Relaxed structures: F-43m ZnSe(110) on I41/amd TiO2(112)

4 cells of ZnSe(110) on 3 of TiO2(112), with [1-10] along [3-1-1]; the film is strained by +1.7% and −4.4% in the plane and +0.4% along its normal. The learned potential PET-MAD placed the film on the substrate, for up to three pairs of terminations. DFT then relaxed up to 6 Å on each side of the interface, with the rest of the substrate held and the rest of the film rigid, and the same atoms of each slab alone.

The interface (96 O, 40 Se, 48 Ti and 40 Zn atoms), relaxed in r2SCAN+rVV10:
224
Lattice="5.3533 5.4594 0 -10.7065 5.4594 0 0 0 51.2" pbc="T T F"
O -0.078 2.22 6.669
O -6.616 4.95 6.671
O -1.263 4.95 6.671
O 4.09 4.95 6.671
O -5.431 7.679 6.669
O -0.078 7.679 6.669
Ti -1.125 1.005 7.656
Ti -5.57 3.733 7.656
Ti -0.217 3.733 7.656
Ti -6.478 6.464 7.656
Ti -1.125 6.464 7.656
Ti -5.57 9.193 7.656
O 0.067 0.151 8.65
O -5.286 5.611 8.65
O 0.067 5.611 8.65
O -1.406 2.88 8.651
O -6.759 8.339 8.651
O -1.406 8.339 8.651
O -4.019 3.515 8.913
O 1.334 3.515 8.913
O -8.027 6.245 8.911
O -2.674 6.245 8.911
O 2.68 6.245 8.911
O -4.019 8.975 8.913
Ti -2.759 2.453 9.939
Ti -9.287 5.182 9.935
Ti -3.934 5.182 9.935
Ti 1.419 5.182 9.935
Ti -8.112 7.912 9.939
Ti -2.759 7.912 9.939
O 1.326 1.464 10.904
O -8.019 4.193 10.906
O -2.665 4.193 10.906
O 2.688 4.193 10.906
O -4.028 6.923 10.904
O 1.326 6.923 10.904
O -1.363 2.121 11.289
O -5.33 4.851 11.288
O 0.023 4.851 11.288
O -6.716 7.58 11.289
O -1.363 7.58 11.289
O -5.33 10.311 11.288
Ti 0 1.102 12.25
Ti -6.692 3.832 12.25
Ti -1.338 3.832 12.25
Ti -5.353 6.561 12.25
Ti 0 6.562 12.25
Ti -6.692 9.291 12.25
O -5.353 2.831 13.223
O 0 2.831 13.223
O -6.692 5.561 13.223
O -1.338 5.561 13.223
O 4.015 5.561 13.223
O -5.353 8.291 13.223
O -2.677 3.52 13.61
O 2.677 3.52 13.61
O -9.368 6.25 13.61
O -4.015 6.25 13.61
O 1.338 6.249 13.61
O -2.677 8.979 13.61
Ti -4.015 2.519 14.583
Ti 1.338 2.519 14.583
Ti -8.03 5.249 14.583
Ti -2.677 5.249 14.583
Ti 2.677 5.249 14.583
Ti -4.015 7.979 14.583
O -2.677 1.519 15.556
O -4.015 4.249 15.556
O 1.338 4.249 15.556
O -8.03 6.979 15.556
O -2.677 6.979 15.556
O -4.015 9.708 15.556
O 0 2.208 15.943
O -6.692 4.937 15.943
O -1.338 4.937 15.943
O 4.015 4.937 15.943
O -5.353 7.667 15.943
O 0 7.667 15.943
Ti -1.338 1.207 16.916
Ti -5.353 3.937 16.916
Ti 0 3.937 16.916
Ti -6.692 6.667 16.916
Ti -1.338 6.667 16.916
Ti -5.353 9.396 16.916
O 0 0.207 17.889
O -1.338 2.937 17.889
O -5.353 5.666 17.889
O 0 5.666 17.889
O -6.692 8.396 17.889
O -1.338 8.396 17.889
O -4.015 3.625 18.276
O 1.338 3.625 18.276
O -8.03 6.355 18.276
O -2.677 6.355 18.276
O 2.677 6.355 18.276
O -4.015 9.084 18.276
Ti -2.677 2.625 19.249
Ti -9.368 5.354 19.249
Ti -4.015 5.354 19.249
Ti 1.338 5.354 19.249
Ti -8.03 8.084 19.249
Ti -2.677 8.084 19.249
O 1.259 7.122 20.112
O 1.323 1.594 20.211
O -8.034 4.359 20.234
O -2.622 4.363 20.157
O -4.036 7.074 20.228
O 2.67 4.332 20.27
O -1.353 2.234 20.58
O 0.031 5.027 20.554
O -1.36 7.792 20.616
O -5.361 10.433 20.64
O -5.343 5.016 20.655
O -6.711 7.749 20.654
Ti -1.249 3.993 21.473
Ti -0.003 6.797 21.538
Ti -0.065 1.214 21.587
Ti -6.695 4.06 21.607
Ti -5.411 6.779 21.588
Ti -6.711 9.505 21.676
O -0.025 2.943 22.522
O -1.188 5.662 22.512
O -6.682 5.721 22.649
O 1.495 6.573 22.618
O -5.482 2.987 22.676
O -2.643 3.686 22.712
O 4.026 5.709 22.656
O -5.384 8.433 22.682
O -9.389 6.42 22.913
O -4.039 6.44 22.923
O -2.725 9.167 22.939
O 2.719 3.653 23.054
Ti -3.874 2.858 23.744
Ti -2.678 5.563 23.694
Ti 1.301 2.835 23.878
Ti 2.316 5.531 23.932
Ti -8.166 5.561 23.943
Ti -3.904 8.258 23.935
O 0.863 4.564 24.384
O -2.255 7.058 24.564
O -3.615 4.383 24.834
O -3.225 1.667 24.913
O -8.039 7.097 24.885
O -4.162 9.892 24.854
Se 0.057 2.266 26.213
Se -6.705 4.213 26.245
Se 3.145 4.821 26.37
Zn -5.198 10.73 26.356
Se -4.387 7.077 26.466
Zn -1.962 7.367 26.536
Zn -4.389 4.665 26.61
Zn 2.451 2.537 26.671
Se -0.58 5.986 28.05
Zn 1.89 6.212 28.014
Zn -0.891 3.554 28.108
Se -3.28 3.216 28.207
Zn -7.47 4.825 28.447
Se -4.506 10.093 28.569
Se -7.313 7.218 28.673
Zn -4.999 7.775 28.657
Zn -1.439 6.849 30.238
Se -0.01 2.647 30.263
Zn -4.151 4.154 30.301
Se 2.697 5.354 30.255
Zn -0.268 0.245 30.414
Se -6.527 3.798 30.398
Se -3.848 6.564 30.389
Zn 2.359 2.971 30.466
Se -3.253 3.222 32.344
Zn -0.864 3.545 32.345
Zn -7.556 4.91 32.345
Se -0.577 5.952 32.344
Zn 1.812 6.275 32.345
Se -7.268 7.316 32.344
Zn -4.879 7.639 32.345
Se -4.592 10.046 32.344
Zn -0.195 0.133 34.349
Se 0.092 2.539 34.348
Zn 2.481 2.863 34.349
Se -6.599 3.904 34.348
Zn -4.21 4.227 34.349
Se 2.769 5.269 34.348
Se -3.922 6.634 34.348
Zn -1.533 6.957 34.349
Se -3.253 3.222 36.353
Zn -0.864 3.545 36.353
Zn -7.556 4.91 36.353
Se -0.577 5.952 36.353
Zn 1.812 6.275 36.353
Se -7.268 7.316 36.353
Zn -4.879 7.639 36.353
Se -4.592 10.046 36.353
Zn -0.195 0.133 38.357
Se 0.092 2.539 38.357
Zn 2.481 2.863 38.357
Se -6.599 3.904 38.357
Zn -4.21 4.227 38.357
Se 2.769 5.269 38.357
Se -3.922 6.634 38.357
Zn -1.533 6.957 38.357
Zn -0.874 3.555 40.329
Zn -7.565 4.92 40.329
Zn 1.803 6.284 40.329
Zn -4.889 7.649 40.329
Se -3.268 3.237 40.38
Se -0.591 5.967 40.38
Se -7.283 7.332 40.38
Se -4.606 10.062 40.38
Se 0.096 2.536 42.329
Se -6.595 3.901 42.329
Se 2.773 5.266 42.329
Se -3.919 6.63 42.329
Zn -0.185 0.118 42.453
Zn 2.492 2.848 42.453
Zn -4.2 4.213 42.453
Zn -1.523 6.942 42.453
Zn -1.149 3.851 43.864
Zn -7.84 5.216 43.864
Zn 1.528 6.581 43.864
Zn -5.163 7.946 43.864
Se -3.337 3.32 44.535
Se -0.661 6.05 44.535
Se -7.352 7.415 44.535
Se -4.676 10.144 44.535

The strained slab of F-43m ZnSe(110) alone (40 Se and 40 Zn atoms), relaxed in r2SCAN+rVV10:
80
Lattice="5.3533 5.4594 0 -10.7065 5.4594 0 0 0 32" pbc="T T F"
Se 0.019 2.6 6.816
Se -6.674 3.966 6.814
Se 2.696 5.33 6.817
Se -3.997 6.694 6.814
Zn -0.472 0.403 7.485
Zn 2.204 3.132 7.484
Zn -4.487 4.497 7.484
Zn -1.811 7.227 7.485
Zn -0.843 3.493 8.896
Zn -7.534 4.858 8.896
Zn 1.833 6.223 8.896
Zn -4.858 7.587 8.896
Se -3.24 3.181 9.022
Se -0.564 5.911 9.023
Se -7.255 7.276 9.022
Se -4.578 10.005 9.023
Zn -0.192 0.11 11.021
Se 0.088 2.522 10.971
Zn 2.484 2.84 11.021
Se -6.604 3.887 10.971
Zn -4.207 4.205 11.021
Se 2.765 5.252 10.971
Se -3.926 6.617 10.972
Zn -1.531 6.934 11.021
Se -3.24 3.188 12.995
Zn -0.851 3.511 12.996
Zn -7.543 4.876 12.996
Se -0.563 5.918 12.995
Zn 1.825 6.241 12.996
Se -7.255 7.283 12.995
Zn -4.866 7.606 12.996
Se -4.578 10.012 12.995
Zn -0.182 0.099 15
Se 0.106 2.506 15
Zn 2.495 2.829 15
Se -6.586 3.871 15
Zn -4.197 4.194 15
Se 2.783 5.235 15
Se -3.909 6.6 15
Zn -1.52 6.923 15
Se -3.24 3.188 17.004
Zn -0.851 3.511 17.004
Zn -7.543 4.876 17.004
Se -0.563 5.918 17.004
Zn 1.825 6.241 17.004
Se -7.255 7.283 17.004
Zn -4.866 7.606 17.004
Se -4.578 10.012 17.004
Zn -0.182 0.099 19.009
Se 0.106 2.506 19.008
Zn 2.495 2.829 19.009
Se -6.586 3.871 19.008
Zn -4.197 4.194 19.009
Se 2.783 5.235 19.008
Se -3.909 6.6 19.008
Zn -1.52 6.923 19.009
Se -3.255 3.204 21.031
Zn -0.861 3.521 20.98
Zn -7.552 4.886 20.98
Se -0.578 5.933 21.031
Zn 1.816 6.251 20.98
Se -7.27 7.298 21.031
Zn -4.876 7.615 20.98
Se -4.593 10.028 21.031
Se 0.109 2.502 22.98
Se -6.582 3.867 22.98
Se 2.786 5.232 22.98
Se -3.906 6.597 22.98
Zn 2.505 2.814 23.105
Zn -4.186 4.179 23.105
Zn 5.182 5.544 23.105
Zn -1.51 6.908 23.105
Zn -1.135 3.817 24.516
Zn -7.827 5.182 24.516
Zn 1.541 6.547 24.516
Zn -5.15 7.912 24.516
Se -3.324 3.286 25.186
Se -0.648 6.016 25.186
Se -7.339 7.381 25.186
Se -4.662 10.111 25.186
